Relaxed surfaces of TiHf7Th14O44 (P1)

Miller indices refer to the conventional cell with roughly a = 29.6 Å, b = 5.6 Å, c = 5.5 Å, alpha = 90.0°, beta = 86.6°, gamma = 90.0°. A slab's termination, or an adsorbate's site, needn't be the most stable one. Unless it was free, the lattice is the bulk crystal's, which may come from another functional.

A (010) slab (14 Hf, 88 O, 28 Th and 2 Ti atoms), relaxed in r2SCAN with the first 57 atoms held:
132
Lattice="5.5221 0 0 -1.6874 29.5342 0 0 0 29.0352" pbc="T T F"
Th 3.563 18.828 12.019
Ti 0.001 0 12.229
O 3.458 6.691 12.911
O 2.024 9.426 12.914
O 1.224 14.814 12.905
O -0.219 17.526 12.93
O 1.821 20.132 12.928
O 0.389 22.85 12.901
O 4.082 1.162 12.967
O -0.246 28.372 12.967
O 1.094 3.999 13.252
O 4.39 12.123 13.255
O 2.742 25.536 13.252
O 3.853 3.965 13.386
O 1.629 12.123 13.398
O -0.017 25.57 13.386
O 1.275 1.247 13.623
O 2.561 28.288 13.623
O 0.699 6.7 13.736
O 4.785 9.429 13.74
O 3.985 14.814 13.747
O 2.542 17.527 13.723
O -0.94 20.129 13.726
O 3.149 22.841 13.746
Hf 2.762 0 14.353
Th 0.802 18.828 14.634
Th 2.456 5.402 14.669
Th 3.029 10.721 14.692
Th 0.227 13.528 14.69
Th 1.382 24.132 14.666
Th 5.218 2.6 14.755
Th -1.382 26.934 14.756
Hf -0.021 8.063 15.018
Hf 3.283 16.189 15.028
Hf 3.849 21.468 15.033
O 3.408 1.391 15.638
O 0.428 28.142 15.638
O 4.032 6.835 15.827
O 1.447 9.298 15.835
O 1.812 14.952 15.834
O -0.781 17.432 15.837
O 2.385 20.227 15.839
O -0.196 22.695 15.827
O 1.091 3.997 16.05
O 4.39 12.126 16.059
O 2.746 25.535 16.05
O 3.853 4.047 16.184
O 1.629 12.125 16.18
O -0.016 25.486 16.184
O 1.275 6.82 16.404
O 4.206 9.304 16.409
O 4.573 14.953 16.407
O 1.98 17.432 16.403
O -0.374 20.221 16.405
O 2.561 22.71 16.403
O 0.64 1.245 16.618
O 3.196 28.288 16.618
O 1.598 12.124 7.998
O 4.374 9.311 8.216
O 4.344 14.942 8.232
O 2.256 17.343 8.21
O -0.552 20.269 8.196
O 0.798 6.761 8.282
O 3.009 22.78 8.281
Th 2.889 10.746 9.119
Th 0.315 13.521 9.113
Th 0.858 18.804 9.114
Th 2.23 5.428 9.331
Th 1.58 24.106 9.337
Hf -0.161 8.103 9.385
Hf 3.325 16.165 9.374
Hf 3.956 21.437 9.39
O 3.886 6.849 10.146
O -0.734 17.445 10.144
O 2.418 20.203 10.136
O 1.377 9.313 10.161
O 1.834 14.931 10.179
O -0.082 22.686 10.155
O 4.37 12.131 10.251
O 0.963 4.107 10.475
O 2.858 25.416 10.48
O 3.58 4.123 10.612
O 0.24 25.416 10.613
O 1.613 12.125 10.691
O 1.218 6.818 10.907
O 4.165 9.313 10.913
O 4.581 14.95 10.912
O 1.994 17.445 10.891
O -0.348 20.206 10.891
O 2.601 22.699 10.904
O 0.945 1.037 11.075
O 2.891 28.496 11.076
Hf 0.529 16.194 11.646
Hf 2.712 8.045 11.668
Hf 1.101 21.477 11.657
Th 2.337 2.603 11.87
Th 1.495 26.929 11.872
Th 5.138 5.332 11.957
Th 0.251 10.69 11.984
Th 2.993 13.553 11.979
Th -1.31 24.195 11.962
Hf 2.692 8.092 17.265
Hf 0.54 16.173 17.28
Hf 1.123 21.452 17.259
Th 2.409 2.661 17.477
Th 0.172 10.727 17.536
Th 3.07 13.515 17.533
Th 3.586 18.828 17.534
Th 1.424 26.874 17.477
Th 5.09 5.41 17.579
Th -1.263 24.127 17.578
Ti 0 0 17.766
O 1.675 9.354 18.429
O 1.557 14.916 18.427
O 2.175 20.25 18.45
O 4.096 1.17 18.498
O 3.773 6.972 18.464
O -0.519 17.361 18.453
O 0.05 22.571 18.464
O -0.261 28.368 18.499
O 4.372 12.129 18.653
O 0.886 3.955 18.812
O 2.945 25.584 18.814
O 3.779 3.873 18.933
O 0.052 25.666 18.933
O 1.265 1.258 19.302
O 2.57 28.281 19.301
Hf 2.761 0.002 20.012
Th 5.113 2.609 20.079
Th -1.28 26.929 20.08
O 3.693 1.297 21.163
O 0.14 28.242 21.163

A (010) slab (14 Hf, 88 O, 28 Th and 2 Ti atoms), relaxed in r2SCAN with the first 44 atoms held:
132
Lattice="5.5221 0 0 -1.6874 29.5342 0 0 0 26.6646" pbc="T T F"
Hf 2.739 8.061 11.641
Hf 0.522 16.189 11.637
Hf 1.089 21.47 11.627
Th 2.455 2.599 11.884
Th 1.382 26.934 11.883
Th -0.307 5.406 11.987
Th 0.268 10.721 11.973
Th 2.988 13.527 11.975
Th 3.563 18.828 12.031
Th -1.377 24.128 11.99
Ti 0.001 0 12.241
O 3.458 6.691 12.923
O 2.024 9.426 12.926
O 1.224 14.814 12.917
O -0.219 17.526 12.942
O 1.821 20.132 12.94
O 0.389 22.85 12.913
O 4.082 1.162 12.979
O -0.246 28.372 12.979
O 1.094 3.999 13.264
O 4.39 12.123 13.267
O 2.742 25.536 13.264
O 3.853 3.965 13.398
O 1.629 12.123 13.409
O -0.017 25.57 13.398
O 1.275 1.247 13.635
O 2.561 28.288 13.635
O 0.699 6.7 13.747
O 2.542 17.527 13.735
O -0.94 20.129 13.737
O 4.785 9.429 13.751
O 3.985 14.814 13.759
O 3.149 22.841 13.757
Hf 2.762 0 14.364
Th 0.802 18.828 14.646
Th 2.456 5.402 14.68
Th 3.029 10.721 14.704
Th 0.227 13.528 14.701
Th 1.382 24.132 14.678
Th 5.218 2.6 14.767
Th -1.382 26.934 14.768
Hf -0.021 8.063 15.03
Hf 3.283 16.189 15.04
Hf 3.849 21.468 15.045
O 3.962 3.928 8.031
O 1.652 12.108 8.018
O -0.139 25.613 8.028
O 1.27 1.028 8.163
O 1.091 6.81 8.248
O 4.481 9.259 8.247
O 4.346 14.949 8.247
O 2.212 17.363 8.232
O -0.646 20.32 8.23
O 2.732 22.741 8.248
O 2.557 28.513 8.163
Hf 2.757 0.002 8.943
Th 5.271 2.509 9.106
Th 2.614 5.363 9.077
Th 2.971 10.703 9.098
Th 0.335 13.516 9.093
Th 0.785 18.842 9.105
Th 1.204 24.178 9.075
Th -1.446 27.031 9.107
Hf 0.018 8.032 9.368
Hf 3.301 16.178 9.376
Hf 3.79 21.512 9.37
O 3.529 1.395 10.065
O 2.338 20.228 10.15
O 0.302 28.14 10.064
O 1.161 3.937 10.225
O 4.056 6.794 10.159
O 1.467 9.3 10.173
O 4.408 12.116 10.245
O 1.821 14.926 10.177
O -0.755 17.453 10.15
O -0.231 22.742 10.163
O 2.665 25.598 10.223
O 3.881 4.022 10.703
O 1.643 12.113 10.696
O -0.053 25.516 10.702
O 1.29 6.783 10.912
O 4.219 9.303 10.916
O 4.57 14.943 10.917
O 1.984 17.449 10.899
O -0.39 20.225 10.899
O 2.547 22.74 10.913
O 0.681 1.241 11.056
O 3.153 28.293 11.056
O 3.444 1.38 15.629
O 0.389 28.156 15.629
O 4.043 6.788 15.743
O -0.207 22.736 15.742
O 1.455 9.308 15.753
O 1.807 14.943 15.754
O -0.775 17.447 15.771
O 2.373 20.22 15.77
O 1.113 4.012 15.954
O 4.405 12.114 15.975
O 2.715 25.526 15.955
O 1.647 12.115 16.428
O 0.754 1.338 16.54
O 3.905 3.942 16.5
O 1.295 6.785 16.505
O 4.228 9.299 16.5
O 4.581 14.926 16.496
O 2.008 17.452 16.523
O -0.423 20.23 16.522
O 2.53 22.751 16.501
O -0.079 25.595 16.502
O 3.076 28.198 16.54
Hf 2.785 8.013 17.3
Hf 0.538 16.18 17.298
Hf 1.024 21.529 17.299
Th 2.496 2.417 17.547
Th 1.331 27.121 17.547
Ti 5.519 0.001 17.581
Th -0.138 5.325 17.596
Th 0.214 10.692 17.576
Th 3.098 13.511 17.582
Th 3.543 18.852 17.57
Th 3.958 24.215 17.599
O 4.136 0.819 18.397
O 3.858 6.796 18.415
O 1.721 9.246 18.419
O 1.583 14.947 18.424
O -0.549 17.367 18.438
O 2.115 20.332 18.436
O -0.035 22.754 18.415
O -0.307 28.719 18.396
O 1.199 3.848 18.615
O 2.626 25.691 18.618
O 4.413 12.101 18.653

A (50-1) slab (21 Hf, 132 O, 42 Th and 3 Ti atoms), relaxed in r2SCAN with the first 68 atoms held:
198
Lattice="5.5875 0 0 0.0008 41.6009 0 0 0 26.7737" pbc="T T F"
O 5.167 13.986 11.123
O 0.414 37.336 11.73
O 3.295 3.456 11.767
O 0.425 26.113 11.937
O 0.064 41.5 12.043
Th 1.433 1.829 12.051
O 3.087 34.069 12.134
Th 1.347 39.495 12.064
O 2.862 41.441 12.101
O 0.301 3.902 12.219
O 0.403 18.871 12.184
Hf 1.696 35.862 12.179
O 3.082 37.657 12.224
Th 1.367 28.268 12.284
O 0.075 30.253 12.29
O 2.858 30.251 12.291
Th 1.37 32.234 12.297
Hf 1.03 5.834 12.397
O 3.081 22.841 12.358
Hf 1.706 24.642 12.407
Th 1.312 21.02 12.504
O 3.084 26.428 12.452
O 0.301 7.766 12.574
O 3.081 15.615 12.566
Hf 1.711 17.403 12.606
O 0.418 34.388 12.633
Th 1.433 9.839 12.742
O 2.862 11.829 12.692
Th 1.344 13.775 12.731
O 3.083 19.203 12.65
O 0.064 11.769 12.751
O 0.401 23.17 12.823
O 3.295 8.213 13.026
O 0.423 15.936 13.076
O 5.176 39.286 13.683
O 2.315 5.302 13.835
O 5.171 28.057 13.897
O 2.728 1.819 14.025
O 5.517 1.82 14.029
Th 4.137 3.772 14.009
Th 4.241 41.436 14.026
O 5.193 20.813 14.146
O 2.513 36.019 14.091
Hf 3.895 37.807 14.137
O 5.232 5.939 14.153
Th 4.228 30.213 14.244
O 2.505 39.588 14.192
O 2.515 24.786 14.317
O 2.737 32.195 14.252
O 5.521 32.197 14.25
Th 4.227 34.179 14.256
Ti 4.494 7.779 14.357
Hf 3.89 26.586 14.367
O 2.512 28.372 14.412
O 2.505 17.572 14.519
Th 4.284 22.965 14.464
O 5.232 9.618 14.561
Hf 3.88 19.348 14.568
O 2.517 21.143 14.613
O 5.179 36.335 14.591
Th 4.137 11.785 14.704
O 2.728 13.739 14.687
O 5.517 13.736 14.685
Th 4.244 15.724 14.69
O 5.195 25.115 14.783
O 2.315 10.256 14.878
O 5.167 17.875 15.043
O 0.414 41.225 15.651
O 0.552 33.457 7.638
O 0.581 22.278 7.852
O 2.93 40.996 8.032
O 0.819 3.926 8.138
O 0.597 15.03 8.109
O 0.137 0.264 8.248
Th 1.357 35.511 8.245
O 0.106 37.493 8.18
O 2.743 37.494 8.165
Th 1.459 39.407 8.218
O 2.736 26.318 8.391
O 0.105 26.356 8.39
O 2.672 30.304 8.39
Th 1.364 24.323 8.461
Th 1.414 28.266 8.478
O 0.116 30.338 8.506
O 2.932 33.794 8.498
Hf 0.992 1.996 8.612
O 2.871 11.846 8.645
O 2.702 19.117 8.586
Th 1.358 17.081 8.672
O 0.148 19.154 8.727
O 2.934 22.582 8.728
Hf 1.329 31.986 8.667
O 2.839 7.961 8.757
Th 1.55 5.972 8.895
O 0.199 7.906 8.877
Th 1.456 9.869 8.921
Hf 1.672 13.537 8.872
O 3.015 15.334 8.863
Hf 1.385 20.798 8.875
O 3.418 4.531 9.144
O 0.317 12.012 9.091
O 5.27 35.336 9.808
O 2.384 1.59 9.891
Th 4.069 41.437 9.89
O 5.258 24.141 9.995
Th 4.239 37.509 9.994
O 5.53 39.557 10.003
O 5.3 2.231 10.114
O 2.713 39.439 10.133
O 5.246 16.905 10.204
Th 4.24 26.297 10.206
Th 4.142 30.264 10.209
Hf 3.904 33.91 10.187
O 2.755 28.279 10.296
O 5.569 28.305 10.29
O 2.604 32.115 10.348
O 5.447 32.406 10.273
O 2.552 35.704 10.28
Th 4.193 19.074 10.413
Hf 3.902 22.702 10.422
Ti 4.436 3.969 10.457
O 5.451 21.219 10.486
O 2.552 24.497 10.499
O 5.383 5.728 10.569
Hf 3.897 15.482 10.648
O 2.609 20.897 10.574
Th 4.217 7.892 10.651
O 0.001 9.864 10.72
O 2.774 9.857 10.721
Th 4.232 11.87 10.714
O 2.483 13.662 10.692
O 2.527 17.258 10.679
O 2.385 6.353 10.974
O 3.293 7.293 15.691
Th 1.359 1.734 16.038
O 0.002 3.751 15.992
O 3.098 41.568 16.046
O 2.832 3.69 16.053
Th 1.403 5.689 16.071
O 0.278 7.765 16.147
O 3.062 37.948 16.062
Hf 1.69 39.725 16.097
O 2.995 30.319 16.205
O 2.84 34.167 16.25
O 3.054 26.728 16.278
O 0.154 30.029 16.273
Th 1.457 32.179 16.329
O 0.03 34.143 16.259
Th 1.356 36.145 16.328
Hf 1.123 9.63 16.411
O 2.984 23.112 16.384
Hf 1.693 28.532 16.363
O 0.34 11.616 16.453
O 3.029 19.509 16.472
Hf 1.686 21.31 16.538
O 0.141 22.788 16.473
Th 1.396 24.931 16.548
O 0.332 38.307 16.53
O 2.872 15.818 16.601
O 0.04 15.638 16.784
Th 1.327 17.72 16.755
O 0.342 27.092 16.771
Th 1.523 13.802 16.853
O 0.318 19.889 16.949
O 3.281 12.004 16.964
O 5.288 1.6 17.658
O 2.418 8.965 17.719
Th 4.163 3.71 17.834
Th 4.128 7.58 17.795
Hf 3.925 0.063 17.87
O 2.819 5.647 17.924
O 5.454 5.635 17.896
Ti 4.762 11.616 17.915
Hf 4.275 30.451 17.878
O 2.58 39.889 17.872
O 5.484 32.097 18.035
O 2.736 1.733 18.134
O 5.223 9.766 18.053
Hf 4.197 23.224 18.091
O 2.668 28.621 18.054
Th 4.181 34.181 18.063
O 5.486 36.105 18.146
Th 4.231 38.126 18.075
O 2.648 21.451 18.236
O 5.447 24.848 18.239
O 2.93 32.139 18.15
O 2.857 36.123 18.155
Th 4.233 26.91 18.31
O 2.887 24.885 18.389
O 5.423 13.143 18.526
Th 4.224 19.736 18.508
Th 4.072 15.874 18.554
O 5.452 17.745 18.571
O 2.811 17.753 18.602
O 2.539 14.372 18.734
O 4.987 40.176 18.663
O 5.046 28.964 18.896
O 5.007 21.763 19.13
